Relaxed point defects in Ba2HoInSe5 (Cmc21)

Each is one defect in a periodic cell, named by the atoms that it adds and removes. Nearby atoms may have rearranged, and its site needn't be the most stable one. Unless it was free, the lattice is the bulk crystal's, which may come from another functional.

One interstitial In atom (Ba12Ho6In7Se30, charge +3), loosely relaxed in r2SCAN+rVV10:
55
Lattice="-6.3834 -9.3845 0 6.3834 -9.3845 0 0 0 13.3181" pbc="T T T"
Se -0.074 -13.16 0.38
Se -2.125 -3.951 0.399
Se 2.208 -3.779 0.383
Se 2.107 -10.444 1.693
Se 0.031 -1.061 1.692
Se -2.124 -10.25 1.812
Se 4.257 -6.537 2.168
Ho 2.178 -13.41 2.257
Ho -0.044 -4.022 2.26
Se -4.282 -6.739 2.428
Se 0.015 -6.736 2.426
Ho -2.129 -13.014 2.548
In 4.259 -10.429 3.178
In -4.296 -10.198 3.279
In 0.046 -10.206 3.279
Se 0.064 -12.841 4.219
Se -2.125 -3.553 4.171
Se 2.07 -3.454 4.224
Ba 0.003 -16.219 4.948
Ba -2.131 -6.914 4.946
Ba 2.118 -6.836 4.949
Se 4.255 -9.228 5.384
Se -4.283 -9.241 5.587
Se 0.027 -9.243 5.585
Ba 2.148 -11.531 6.608
Ba -0.016 -2.145 6.608
Ba -2.126 -11.547 6.697
Se 2.148 -14.82 7.026
Se -0.024 -5.436 7.028
Se -2.13 -14.831 7.076
Se -0.019 -17.775 8.359
Se -2.13 -8.382 8.373
Se 2.141 -8.389 8.361
Ho 0.054 -14.793 8.845
Ho 2.069 -5.408 8.845
Ho -2.134 -5.437 8.865
Se -4.337 -12.065 9.022
Se 0.093 -12.065 9.023
Se 4.264 -11.955 9.08
In 4.254 -9.173 9.668
In -4.275 -8.436 9.851
In 0.014 -8.434 9.853
Se -2.13 -15.343 10.8
Se 2.123 -15.272 10.839
Se -0.002 -5.887 10.839
Ba -2.123 -11.766 11.256
Ba 2.125 -11.942 11.591
Ba 0.012 -2.559 11.594
Se -4.17 -9.57 12.111
Se -0.081 -9.567 12.114
Se 4.254 -9.537 12.172
In -2.12 -14.595 13.202
Ba 0.211 -16.92 13.283
Ba 1.916 -7.519 13.283
Ba -2.13 -7.185 13.286

One interstitial In atom (Ba12Ho6In7Se30, charge +1), relaxed in r2SCAN+rVV10:
55
Lattice="-6.3834 -9.3845 0 6.3834 -9.3845 0 0 0 13.3181" pbc="T T T"
Ba 2.128 -7.276 0
Se -0.013 -13.292 0.327
Se 2.128 -3.967 0.265
Se -2.109 -3.903 0.327
In -4.26 -10.725 0.691
Se 2.124 -10.358 1.712
Se -1.919 -10.177 2.058
Se -0.207 -0.791 2.057
Ho 2.131 -13.394 2.163
Ho -2.033 -13.31 2.247
Ho -0.091 -3.923 2.249
Se -4.255 -6.741 2.385
Se 0.016 -6.62 2.392
Se 4.237 -6.621 2.394
In 0.231 -10.388 3.411
In 4.023 -10.385 3.405
In -4.251 -10.208 3.461
Se 2.132 -3.455 4.101
Se 0.066 -12.975 4.182
Se -2.19 -3.589 4.183
Ba -0.032 -16.338 4.88
Ba -2.094 -6.949 4.882
Ba 2.128 -6.854 4.887
Se 0.093 -9.291 5.656
Se 4.174 -9.292 5.653
Se -4.25 -9.241 5.749
Ba -2.1 -11.605 6.617
Ba -0.017 -2.219 6.614
Ba 2.133 -11.657 6.669
Se 2.129 -14.942 7.004
Se -2.138 -14.846 6.963
Se 0.014 -5.461 6.963
Se -0.13 -17.825 8.277
Se -1.999 -8.433 8.275
Se 2.127 -8.477 8.444
Ho -0.026 -14.841 8.805
Ho -2.099 -5.454 8.805
Ho 2.13 -5.471 8.806
Se -4.248 -12.122 8.998
Se 0.03 -12.116 9.026
Se 4.238 -12.115 9.025
In -4.256 -8.265 9.503
In 0.009 -8.431 9.94
In 4.245 -8.432 9.941
Se -2.128 -15.265 10.807
Se 2.128 -15.259 10.762
Se 0.003 -5.879 10.807
Ba -2.059 -11.951 11.37
Ba -0.059 -2.566 11.364
Ba 2.132 -11.887 11.54
Se -4.249 -9.384 11.809
Se -0.049 -9.527 12.21
Se 4.307 -9.528 12.211
Ba -0.008 -16.554 13.284
Ba -2.116 -7.165 13.282

One interstitial In atom (Ba12Ho6In7Se30, charge +2, atomic moments summing to 0.7 μB), relaxed in r2SCAN+rVV10:
55
Lattice="-6.3834 -9.3845 0 6.3834 -9.3845 0 0 0 13.3181" pbc="T T T"
Se -0.028 -13.252 0.331
Se -2.092 -3.865 0.332
Se 2.131 -3.945 0.265
In -4.256 -10.788 0.639
Se 2.128 -10.354 1.697
Se -2.076 -10.128 2.028
Se -0.047 -0.738 2.033
Ho 2.132 -13.388 2.146
Ho -2.027 -13.348 2.248
Ho -0.092 -3.96 2.25
Se -4.256 -6.721 2.376
Se 0.017 -6.639 2.388
Se 4.233 -6.642 2.389
In 0.187 -10.398 3.366
In 4.07 -10.394 3.365
In -4.252 -10.247 3.59
Se 2.133 -3.473 4.104
Se 0.052 -12.954 4.162
Se -2.173 -3.567 4.163
Ba -0.02 -16.319 4.882
Ba -2.108 -6.932 4.884
Ba 2.127 -6.874 4.899
Se 0.052 -9.297 5.607
Se 4.212 -9.297 5.607
Se -4.251 -9.223 5.829
Ba -2.094 -11.621 6.645
Ba -0.024 -2.236 6.644
Ba 2.133 -11.652 6.658
Se -2.135 -14.859 6.964
Se 2.129 -14.942 7.008
Se 0.009 -5.474 6.965
Se -0.129 -17.853 8.31
Se -1.999 -8.465 8.312
Se 2.128 -8.486 8.443
Ho -0.032 -14.847 8.801
Ho -2.095 -5.463 8.802
Ho 2.128 -5.473 8.804
Se -4.248 -12.122 9.003
Se 0.048 -12.125 9.019
Se 4.221 -12.126 9.019
In -4.257 -8.261 9.512
In 0.019 -8.431 9.958
In 4.236 -8.432 9.958
Se -2.138 -15.261 10.81
Se 2.126 -15.284 10.774
Se 0.011 -5.875 10.81
Ba -2.045 -11.942 11.328
Ba -0.072 -2.557 11.326
Ba 2.133 -11.876 11.533
Se -4.251 -9.356 11.881
Se -0.058 -9.526 12.229
Se 4.315 -9.527 12.229
Ba -0.018 -16.51 13.269
Ba 2.127 -7.288 13.304
Ba -2.109 -7.122 13.267

Se in place of one Ba atom (Ba11Ho6In6Se31, charge +2), relaxed in r2SCAN+rVV10:
54
Lattice="-6.3834 -9.3845 0 6.3834 -9.3845 0 0 0 13.3181" pbc="T T T"
Se -0.014 -13.372 0.31
Se -2.16 -3.967 0.361
Se 2.142 -3.968 0.36
Se -0.016 -15.772 0.574
Se -0.009 -1.058 1.648
Se -2.134 -10.335 1.726
Se 2.118 -10.335 1.728
Se -1.843 -16.05 2.093
Se 1.81 -16.053 2.087
Ho 2.235 -13.164 2.246
Ho -0.007 -4.054 2.16
Ho -2.258 -13.162 2.253
Se -0.019 -6.801 2.417
In -4.338 -10.434 3.198
In 4.317 -10.436 3.199
In -0.01 -10.275 3.268
Se -0.008 -12.911 4.088
Se -2.131 -3.591 4.17
Se 2.11 -3.589 4.176
Ba -0.015 -16.244 5.05
Ba -2.091 -6.917 5.046
Ba 2.06 -6.929 5.047
Se -4.267 -9.268 5.418
Se 4.247 -9.27 5.42
Se -0.014 -9.331 5.598
Ba -2.16 -11.597 6.691
Ba 2.139 -11.596 6.689
Ba -0.011 -2.173 6.686
Se -2.145 -14.861 7.017
Se 2.119 -14.86 7.021
Se -0.009 -5.46 7.027
Se -0.011 -17.799 8.397
Se -2.186 -8.45 8.443
Se 2.167 -8.451 8.443
Ho -0.015 -14.813 8.907
Ho -2.148 -5.449 8.897
Ho 2.124 -5.446 8.895
Se -4.3 -12.098 9.052
Se -0.005 -12.071 9.063
Se 4.287 -12.1 9.052
In -0.009 -8.512 9.883
In -4.333 -8.389 9.993
In 4.313 -8.387 9.995
Se -0.011 -5.932 10.826
Se -2.134 -15.212 10.853
Se 2.109 -15.211 10.85
Ba -2.222 -11.849 11.459
Ba 2.207 -11.845 11.46
Ba -0.008 -2.468 11.578
Se -0.01 -9.572 12.202
Se -4.309 -9.475 12.245
Se 4.287 -9.475 12.247
Ba -2.155 -7.237 13.159
Ba 2.132 -7.235 13.162

Se in place of one Ba atom (Ba11Ho6In6Se31, charge +4), relaxed in r2SCAN+rVV10:
54
Lattice="-6.3834 -9.3845 0 6.3834 -9.3845 0 0 0 13.3181" pbc="T T T"
Se -0.023 -13.347 0.435
Se 2.232 -4.07 0.481
Se -2.189 -3.992 0.503
Se 0.021 -1.028 1.521
Se -2.111 -10.277 1.743
Se 2.105 -10.27 1.711
Ho 2.042 -13.226 2.317
Ho -2.049 -13.116 2.32
Ho 0.068 -3.965 2.258
Se 0.025 -6.689 2.381
Se -4.178 -6.611 2.372
Se -1.766 -15.984 2.916
In 4.325 -10.333 3.045
In -4.321 -10.288 3.144
In 0.007 -10.274 3.305
Se 0.008 -12.792 4.271
Se 2.135 -3.359 4.251
Se -2.12 -3.296 4.266
Ba -2.18 -6.801 4.895
Ba 1.959 -6.827 4.917
Se -0.834 -16.417 5.095
Se -4.702 -8.796 5.136
Se 4.349 -9.121 5.39
Se -0.047 -9.205 5.576
Ba 2.081 -11.596 6.74
Ba -2.125 -11.478 6.669
Ba 0.043 -2.165 6.727
Se -1.99 -14.948 6.783
Se 2.124 -14.87 6.97
Se -0.024 -5.433 6.999
Se 2.135 -8.503 8.345
Se -2.166 -8.446 8.325
Se 0.044 -17.906 8.372
Ho 0.121 -14.924 8.837
Ho -2.167 -5.439 8.825
Ho 2.015 -5.569 8.891
Se -4.194 -12.236 9.038
Se -0.047 -12.195 9.052
Se 4.272 -12.076 9.097
In -0.034 -8.566 9.82
In 4.264 -8.6 9.867
In -4.23 -8.512 9.904
Se -2.117 -15.38 10.67
Se 2.149 -15.329 10.827
Se -0.011 -5.973 10.784
Ba -2.128 -12.026 11.571
Ba 2.115 -11.975 11.58
Ba 0.037 -2.622 11.588
Se -0.009 -9.581 12.129
Se -4.252 -9.574 12.187
Se 4.281 -9.56 12.216
Ba 0.042 -16.603 13.244
Ba -2.094 -7.301 13.247
Ba 2.1 -7.288 13.185

Se in place of one Ba atom (Ba11Ho6In6Se31, charge -2), loosely relaxed in r2SCAN+rVV10:
54
Lattice="-6.3834 -9.3845 0 6.3834 -9.3845 0 0 0 13.3181" pbc="T T T"
Ba -2.238 -7.211 0.01
Se 0.098 -13.051 0.233
Se -2.121 -3.954 0.299
Se 2.105 -3.925 0.328
Se -0.921 -15.401 1.015
Se 2.124 -10.452 1.714
Se -2.132 -10.396 1.735
Se 0.012 -1.03 1.726
Ho -2.133 -13.325 2.134
Ho 2.135 -13.441 2.16
Ho -0.034 -3.988 2.183
Se 0.033 -6.731 2.396
Se -4.128 -6.74 2.518
Se 4.038 -7.31 2.646
In -4.281 -10.375 3.228
In 0.023 -10.39 3.209
In 4.259 -10.154 3.215
Se -0.015 -12.95 4.125
Se 2.154 -3.578 4.131
Se -2.141 -3.49 4.108
Ba 0.015 -16.318 4.847
Ba -2.099 -6.894 4.917
Ba 2.064 -6.945 5.041
Se -0.018 -9.36 5.519
Se -4.241 -9.33 5.528
Se 4.264 -9.351 5.642
Ba -2.131 -11.627 6.616
Ba 2.141 -11.636 6.592
Ba 0.012 -2.235 6.591
Se -2.109 -14.865 6.953
Se 2.123 -14.873 6.965
Se -0.01 -5.463 6.997
Se 0.019 -17.818 8.399
Se -2.142 -8.441 8.401
Se 2.145 -8.442 8.405
Ho 0.007 -14.829 8.838
Ho -2.148 -5.434 8.84
Ho 2.145 -5.422 8.829
Se -4.259 -12.086 9.017
Se 0.014 -12.091 9.014
Se 4.29 -12.093 8.999
In 0 -8.368 9.898
In -4.275 -8.364 9.972
In 4.3 -8.363 9.952
Se -2.158 -15.189 10.721
Se 2.156 -15.2 10.765
Se 0.005 -5.834 10.787
Ba -2.123 -11.853 11.508
Ba 2.19 -11.831 11.476
Ba 0.013 -2.466 11.555
Se -4.25 -9.515 12.184
Se 4.294 -9.502 12.172
Se 0.027 -9.443 12.17
Ba 2.313 -7.169 13.289

Se in place of one Ba atom (Ba11Ho6In6Se31, charge -4), loosely relaxed in r2SCAN+rVV10:
54
Lattice="-6.3834 -9.3845 0 6.3834 -9.3845 0 0 0 13.3181" pbc="T T T"
Ba -2.131 -7.128 0.009
Ba 0.022 -16.63 0.058
Se -0.039 -13.408 0.297
Se 2.122 -3.956 0.298
Se -2.13 -3.883 0.315
Se 1.934 -10.45 1.524
Se -2.114 -10.368 1.624
Se 0.083 -1.014 1.578
Ho -2.132 -13.353 2.163
Ho 2.131 -13.285 2.205
Ho -0.047 -3.84 2.209
Se 4.215 -6.656 2.288
Se -4.23 -6.644 2.346
Se 0.001 -6.604 2.397
In -4.261 -10.289 3.116
In -0.012 -10.402 3.177
In 4.238 -9.711 3.281
Se -0.035 -12.917 4.133
Se 2.121 -3.494 4.121
Se -2.138 -3.385 4.131
Ba 2.25 -6.848 4.846
Ba -2.165 -6.718 4.842
Se -0.246 -18.143 5.192
Se -3.817 -9.318 5.397
Se 0.059 -9.244 5.441
Se 3.969 -9.145 6.227
Ba 2.096 -11.678 6.578
Ba -2.06 -11.631 6.626
Ba -0.002 -2.104 6.653
Se 2.138 -14.88 7.023
Se -2.17 -14.826 7.032
Se 0.007 -5.442 7.017
Se 0.003 -17.862 8.446
Se -2.15 -8.388 8.356
Se 2.03 -8.438 8.481
Ho -0.011 -14.882 8.755
Ho 2.134 -5.421 8.849
Ho -2.164 -5.396 8.851
Se -4.24 -12.067 9.088
Se 0.004 -12.137 9.087
Se 4.238 -12.063 9.116
In 4.231 -8.475 9.884
In -4.24 -8.385 9.91
In -0.097 -8.351 9.93
Se -2.131 -15.289 10.805
Se 2.124 -15.217 10.843
Se -0.041 -5.793 10.849
Ba -2.126 -11.912 11.593
Ba 2.082 -11.86 11.617
Ba 0.019 -2.43 11.611
Se -4.177 -9.463 12.189
Se -0.072 -9.465 12.18
Se 4.218 -9.482 12.214
Ba 2.087 -7.202 13.305

Se in place of one Ba atom (Ba11Ho6In6Se31, charge +1, atomic moments summing to 0.6 μB), relaxed in r2SCAN+rVV10:
54
Lattice="-6.3834 -9.3845 0 6.3834 -9.3845 0 0 0 13.3181" pbc="T T T"
Se -0.009 -13.337 0.334
Se -2.157 -3.945 0.345
Se 2.136 -3.948 0.346
Se -0.008 -15.694 1.058
Se -2.146 -10.332 1.735
Se 2.133 -10.325 1.738
Se -0.007 -1.001 1.654
Ho -2.245 -13.205 2.248
Ho 2.23 -13.196 2.246
Ho -0.009 -4.023 2.15
Se -4.28 -6.676 2.32
Se 4.251 -6.683 2.326
Se -0.02 -6.766 2.376
In -4.333 -10.402 3.214
In 4.318 -10.397 3.215
In -0.01 -10.29 3.252
Se -0.007 -12.903 4.104
Se -2.114 -3.556 4.166
Se 2.095 -3.56 4.166
Ba -0.014 -16.272 5.018
Ba -2.106 -6.92 4.992
Ba 2.075 -6.927 4.991
Se -4.265 -9.292 5.469
Se 4.245 -9.292 5.472
Se -0.013 -9.322 5.571
Ba -2.151 -11.599 6.671
Ba 2.131 -11.598 6.67
Ba -0.009 -2.19 6.669
Se -2.141 -14.857 6.972
Se 2.115 -14.856 6.974
Se -0.012 -5.47 6.984
Se -0.012 -17.813 8.39
Se -2.175 -8.465 8.409
Se 2.15 -8.465 8.406
Ho -2.153 -5.458 8.847
Ho 2.126 -5.458 8.846
Ho -0.015 -14.831 8.873
Se -4.292 -12.113 9.031
Se -0.007 -12.09 9.044
Se 4.28 -12.113 9.03
In -0.012 -8.495 9.87
In -4.317 -8.394 9.969
In 4.29 -8.392 9.969
Se -2.162 -15.218 10.781
Se 2.135 -15.219 10.781
Se -0.013 -5.925 10.791
Ba 2.188 -11.879 11.449
Ba -2.205 -11.88 11.453
Ba -0.009 -2.467 11.545
Se -0.011 -9.561 12.183
Se -4.282 -9.511 12.205
Se 4.258 -9.51 12.204
Ba -2.186 -7.224 13.149
Ba 2.161 -7.225 13.154

Se in place of one Ba atom (Ba11Ho6In6Se31, charge -1, atomic moments summing to 0.6 μB), loosely relaxed in r2SCAN+rVV10:
54
Lattice="-6.3834 -9.3845 0 6.3834 -9.3845 0 0 0 13.3181" pbc="T T T"
Ba -2.291 -7.214 0.031
Se 0.101 -13.111 0.31
Se -2.125 -3.944 0.331
Se 2.099 -3.93 0.314
Se -1.029 -15.488 0.609
Se -2.138 -10.413 1.739
Se 2.139 -10.377 1.742
Se 0.01 -1.011 1.702
Ho -2.154 -13.397 2.106
Ho 2.211 -13.404 2.243
Ho 0.001 -3.996 2.171
Se 0.019 -6.738 2.392
Se -4.252 -6.688 2.518
Se 4.252 -6.978 2.593
In -4.286 -10.381 3.226
In 0.003 -10.41 3.236
In 4.298 -10.347 3.225
Se -0.018 -12.963 4.114
Se 2.155 -3.581 4.115
Se -2.096 -3.529 4.167
Ba -2.114 -6.922 4.91
Ba 0.068 -16.324 4.994
Ba 2.076 -6.908 4.984
Se -4.221 -9.354 5.533
Se 0.002 -9.345 5.526
Se 4.253 -9.307 5.533
Ba -2.115 -11.633 6.627
Ba 2.145 -11.606 6.635
Ba 0.011 -2.212 6.628
Se -2.112 -14.869 6.967
Se 2.149 -14.845 6.983
Se -0.007 -5.465 6.981
Se 0.017 -17.816 8.402
Se -2.143 -8.446 8.407
Se 2.151 -8.444 8.414
Ho 2.131 -5.426 8.824
Ho 0.02 -14.821 8.855
Ho -2.133 -5.438 8.85
Se -4.26 -12.089 9.022
Se 0.019 -12.084 9.038
Se 4.291 -12.089 9.019
In -0.003 -8.403 9.901
In -4.273 -8.368 9.974
In 4.3 -8.366 9.961
Se -2.155 -15.18 10.71
Se 2.161 -15.201 10.78
Se 0.005 -5.862 10.797
Ba -2.146 -11.855 11.498
Ba 2.195 -11.838 11.488
Ba -0.002 -2.456 11.551
Se -4.266 -9.519 12.188
Se -0.005 -9.474 12.187
Se 4.272 -9.481 12.195
Ba 2.203 -7.192 13.267

Se in place of one Ho atom (Ba12Ho5In6Se31, charge +1), loosely relaxed in r2SCAN+rVV10:
54
Lattice="-6.3834 -9.3845 0 6.3834 -9.3845 0 0 0 13.3181" pbc="T T T"
Ba -2.119 -7.218 0.022
Ba 2.117 -7.225 0.025
Se -2.117 -3.954 0.346
Se 2.123 -3.951 0.347
Se 0.004 -13.305 0.352
Se -2.12 -10.352 1.716
Se 2.134 -10.353 1.715
Se 0.005 -0.983 1.732
Ho -2.122 -13.364 2.191
Ho 2.131 -13.363 2.192
Ho 0.004 -3.977 2.196
Se -4.261 -6.707 2.414
Se -0.005 -6.714 2.442
Se 4.255 -6.708 2.414
In -4.245 -10.365 3.234
In 0.006 -10.376 3.23
In 4.255 -10.36 3.235
Se 0.004 -12.911 4.159
Se -2.139 -3.531 4.171
Se 2.148 -3.537 4.171
Ba 0 -16.298 4.891
Ba -2.133 -6.908 4.911
Ba 2.13 -6.899 4.909
Se -4.256 -9.292 5.518
Se 0.004 -9.29 5.515
Se 4.258 -9.287 5.52
Ba -2.139 -11.548 6.618
Ba 2.146 -11.548 6.616
Ba 0.004 -2.187 6.657
Se 0.001 -5.451 7
Se -1.994 -14.793 7.087
Se 1.999 -14.789 7.077
Se 0.004 -17.841 8.325
Se -2.127 -8.414 8.368
Se 2.129 -8.41 8.367
Se 0.003 -14.758 8.756
Ho -2.107 -5.397 8.872
Ho 2.104 -5.396 8.874
Se 0.003 -12.346 9.075
Se -4.233 -12.063 9.069
Se 4.246 -12.063 9.069
In -4.287 -8.381 9.861
In 4.292 -8.382 9.857
In 0.002 -8.322 9.875
Se -2.052 -15.205 10.691
Se 2.059 -15.205 10.705
Se 0 -5.829 10.832
Ba -2.158 -11.902 11.609
Ba 2.164 -11.902 11.608
Ba 0.004 -2.447 11.577
Se -0.002 -9.516 12.092
Se -4.248 -9.438 12.156
Se 4.245 -9.438 12.153
Ba -0.001 -16.551 13.28

Se in place of one Ho atom (Ba12Ho5In6Se31, charge -1), relaxed in r2SCAN+rVV10:
54
Lattice="-6.3834 -9.3845 0 6.3834 -9.3845 0 0 0 13.3181" pbc="T T T"
Se 0.003 -13.302 0.354
Se -2.105 -3.936 0.362
Se 2.111 -3.936 0.361
Se -2.128 -10.361 1.715
Se 2.144 -10.362 1.708
Se 0.003 -0.951 1.694
Ho -2.128 -13.381 2.184
Ho 2.137 -13.381 2.186
Ho 0.005 -3.972 2.187
Se -4.287 -6.715 2.435
Se -0.003 -6.703 2.424
Se 4.279 -6.715 2.435
In 0.009 -10.374 3.209
In -4.269 -10.35 3.219
In 4.276 -10.348 3.221
Se 0.002 -12.917 4.125
Se -2.119 -3.508 4.145
Se 2.129 -3.51 4.146
Ba -2.104 -6.914 4.897
Ba 2.102 -6.909 4.898
Ba -0.001 -16.249 5.016
Se -4.262 -9.296 5.512
Se 0.002 -9.324 5.501
Se 4.264 -9.293 5.514
Ba -2.145 -11.587 6.631
Ba 2.15 -11.581 6.629
Ba 0.003 -2.227 6.698
Se -2.318 -14.837 7.001
Se 2.326 -14.828 6.995
Se 0.001 -5.491 7.022
Se 0.002 -14.05 7.92
Se 0.003 -17.964 8.337
Se -2.139 -8.448 8.387
Se 2.142 -8.446 8.391
Ho -2.086 -5.458 8.953
Ho 2.083 -5.458 8.955
Se -4.235 -12.113 9.077
Se 4.245 -12.112 9.077
Se 0.007 -11.911 9.113
In 0.001 -8.413 9.871
In -4.331 -8.247 9.873
In 4.336 -8.245 9.874
Se -2.302 -15.248 10.935
Se 2.299 -15.249 10.933
Se 0 -5.899 10.889
Ba 0.004 -2.453 11.54
Ba -2.165 -11.939 11.58
Ba 2.174 -11.935 11.583
Se -0.002 -9.554 12.129
Se -4.257 -9.48 12.123
Se 4.257 -9.479 12.123
Ba -0.002 -16.547 13.225
Ba -2.134 -7.237 13.302
Ba 2.133 -7.239 13.303

Se in place of one Ho atom (Ba12Ho5In6Se31, charge -3), relaxed in r2SCAN+rVV10:
54
Lattice="-6.3834 -9.3845 0 6.3834 -9.3845 0 0 0 13.3181" pbc="T T T"
Se 0.005 -13.289 0.35
Se -2.119 -3.876 0.361
Se 2.128 -3.873 0.357
Se -2.14 -10.325 1.733
Se 2.157 -10.324 1.732
Se 0.005 -0.921 1.715
Ho -2.126 -13.367 2.189
Ho 2.138 -13.368 2.192
Ho 0.007 -3.955 2.176
Se -4.28 -6.697 2.414
Se -0.005 -6.674 2.375
Se 4.276 -6.697 2.408
In -4.268 -10.385 3.245
In 0.007 -10.384 3.213
In 4.279 -10.383 3.25
Se 0.003 -12.91 4.083
Se -2.102 -3.533 4.129
Se 2.112 -3.533 4.127
Ba -2.094 -6.964 4.882
Ba 2.09 -6.969 4.862
Ba 0.003 -16.294 5.06
Se -4.226 -9.359 5.539
Se 0.005 -9.36 5.517
Se 4.228 -9.358 5.544
Ba 0.005 -2.262 6.705
Ba -2.063 -11.675 6.774
Ba 2.072 -11.694 6.754
Se -2.52 -14.807 6.9
Se 2.5 -14.824 6.915
Se 0.009 -5.49 6.983
Se -0.062 -14.462 7.475
Se 0.006 -18.091 8.397
Se -2.155 -8.376 8.432
Se 2.17 -8.368 8.432
Ho -2.05 -5.467 8.966
Ho 2.042 -5.468 8.984
Se -4.24 -12.103 9.121
Se 4.253 -12.103 9.11
Se 0.018 -11.511 9.215
In 0.011 -8.955 9.823
In -4.337 -8.196 9.877
In 4.349 -8.196 9.88
Se -2.239 -15.19 10.915
Se 2.239 -15.19 10.915
Se -0.002 -5.868 10.882
Ba 0.003 -2.451 11.531
Ba -2.126 -11.857 11.583
Ba 2.143 -11.861 11.585
Se -4.259 -9.439 12.134
Se 4.258 -9.436 12.136
Se 0.003 -9.423 12.348
Ba 0.003 -16.522 13.219
Ba -2.141 -7.15 13.235
Ba 2.138 -7.148 13.237

Se in place of one Ho atom (Ba12Ho5In6Se31, charge -2, atomic moments summing to 0.6 μB), relaxed in r2SCAN+rVV10:
54
Lattice="-6.3834 -9.3845 0 6.3834 -9.3845 0 0 0 13.3181" pbc="T T T"
Se 0.004 -13.301 0.351
Se -2.119 -3.901 0.367
Se 2.124 -3.898 0.368
Se -2.138 -10.334 1.724
Se 2.15 -10.334 1.724
Se 0.007 -0.94 1.7
Ho -2.124 -13.364 2.184
Ho 2.135 -13.365 2.187
Ho 0.004 -3.959 2.182
Se -4.285 -6.697 2.428
Se -0.005 -6.683 2.4
Se 4.278 -6.696 2.425
In -4.271 -10.36 3.234
In 0.004 -10.363 3.209
In 4.282 -10.356 3.234
Se 0.003 -12.898 4.109
Se -2.115 -3.512 4.146
Se 2.124 -3.516 4.145
Ba -2.1 -6.932 4.889
Ba 2.097 -6.927 4.883
Ba 0.001 -16.239 5.034
Se -4.256 -9.31 5.523
Se 0.004 -9.327 5.509
Se 4.259 -9.306 5.523
Ba -2.11 -11.608 6.705
Ba 2.12 -11.605 6.701
Ba 0.003 -2.242 6.707
Se -2.397 -14.83 6.974
Se 2.398 -14.823 6.969
Se 0.004 -5.484 7.008
Se -0.02 -14.324 7.694
Se 0.003 -18.02 8.356
Se -2.165 -8.394 8.397
Se 2.173 -8.39 8.399
Ho -2.041 -5.485 8.997
Ho 2.034 -5.489 9.006
Se -4.242 -12.125 9.093
Se 4.255 -12.122 9.092
Se 0.011 -11.584 9.152
In 0.005 -8.956 9.769
In -4.34 -8.227 9.879
In 4.347 -8.226 9.881
Se -2.259 -15.22 10.925
Se 2.257 -15.221 10.923
Se -0.003 -5.895 10.89
Ba 0.004 -2.476 11.535
Ba -2.133 -11.898 11.565
Ba 2.145 -11.898 11.568
Se -4.258 -9.469 12.124
Se 4.259 -9.467 12.127
Se 0 -9.47 12.271
Ba 0 -16.543 13.228
Ba -2.133 -7.186 13.251
Ba 2.13 -7.185 13.253

Se in place of one In atom (Ba12Ho6In5Se31, charge +1), relaxed in r2SCAN+rVV10:
54
Lattice="-6.3834 -9.3845 0 6.3834 -9.3845 0 0 0 13.3181" pbc="T T T"
Se -2.1 -3.941 0.308
Se 2.1 -3.943 0.308
Se 0 -13.248 0.365
Se 0.002 -0.931 1.729
Se -2.269 -10.314 1.772
Se 2.266 -10.299 1.779
Ho -2.206 -13.305 2.119
Ho 2.208 -13.307 2.118
Ho 0.001 -3.98 2.181
Se -0.005 -6.72 2.411
Se -4.292 -6.622 2.428
Se 4.283 -6.624 2.429
In -4.333 -10.372 3.297
In 4.337 -10.368 3.297
Se 0 -10.312 3.256
Se 0 -12.601 4.096
Se -2.12 -3.536 4.148
Se 2.119 -3.54 4.15
Ba -0.001 -16.366 4.929
Ba -2.161 -6.858 4.873
Ba 2.156 -6.858 4.871
Se 0.006 -9.334 5.429
Se -4.237 -9.3 5.571
Se 4.243 -9.299 5.573
Ba -2.162 -11.591 6.704
Ba 2.17 -11.594 6.703
Ba 0.003 -2.234 6.652
Se -2.103 -14.837 6.956
Se 2.101 -14.838 6.958
Se -0.001 -5.523 6.982
Se -0.001 -17.843 8.391
Se -2.121 -8.454 8.387
Se 2.116 -8.458 8.381
Ho -0.003 -14.826 8.834
Ho -2.133 -5.454 8.829
Ho 2.129 -5.455 8.829
Se -4.264 -12.114 9.068
Se 0.006 -12.092 9.058
Se 4.276 -12.112 9.068
In -4.26 -8.442 9.911
In -0.001 -8.421 9.919
In 4.255 -8.444 9.909
Se -2.133 -15.269 10.788
Se 2.129 -15.267 10.788
Se -0.002 -5.875 10.791
Ba -2.127 -11.883 11.54
Ba 2.131 -11.88 11.54
Ba 0.003 -2.501 11.546
Se -4.267 -9.491 12.209
Se -0.004 -9.493 12.203
Se 4.264 -9.491 12.21
Ba -0.001 -16.53 13.304
Ba -2.14 -7.202 13.308
Ba 2.134 -7.203 13.309

Ba in place of one Se atom (Ba13Ho6In6Se29, charge +2), loosely relaxed in r2SCAN+rVV10:
54
Lattice="-6.3834 -9.3845 0 6.3834 -9.3845 0 0 0 13.3181" pbc="T T T"
Ba -0.001 -16.472 0.033
Se -0.001 -13.191 0.232
Se 2.112 -3.853 0.275
Se -2.107 -3.85 0.275
Se -2.111 -10.262 1.731
Se 2.108 -10.272 1.72
Se 0.008 -0.953 1.695
Ho -2.11 -13.266 2.044
Ho 2.113 -13.268 2.044
Ho 0.004 -3.985 2.089
Se -4.203 -6.613 2.332
Se 4.198 -6.61 2.332
Se -0.008 -6.695 2.431
In 4.265 -10.458 3.134
In -4.264 -10.452 3.154
In 0.003 -10.273 3.264
Se 0.004 -12.871 4.069
Se -2.179 -3.603 4.07
Se 2.19 -3.602 4.074
Ba 0 -16.057 4.528
Ba -2.159 -6.946 4.874
Ba 2.151 -6.94 4.867
Se -4.25 -9.377 5.441
Se 4.237 -9.375 5.415
Se 0.002 -9.305 5.598
Ba 0.008 -2.743 6.34
Ba -2.114 -11.666 6.58
Ba 2.126 -11.665 6.582
Se -1.942 -15.119 7.14
Se 1.94 -15.115 7.146
Se -0.002 -5.775 7.059
Ba -0.032 -18.056 7.418
Se -2.306 -8.49 8.615
Se 2.307 -8.51 8.622
Se -4.331 -12.118 8.898
Se 4.352 -12.105 8.903
Ho -2.137 -5.498 8.898
Ho 2.141 -5.501 8.897
Se 0.008 -11.907 9.041
Ho -0.004 -14.554 9.098
In -0.004 -8.436 9.929
In -4.443 -8.206 10.224
In 4.438 -8.221 10.24
Se 0.002 -5.855 10.808
Se -2.179 -15.059 10.957
Se 2.174 -15.048 10.952
Ba -2.182 -11.701 11.491
Ba 2.191 -11.697 11.496
Ba 0.008 -2.445 11.5
Se -0.003 -9.451 12.244
Se -4.286 -9.44 12.408
Se 4.288 -9.445 12.426
Ba -2.09 -7.135 13.294
Ba 2.085 -7.137 13.3
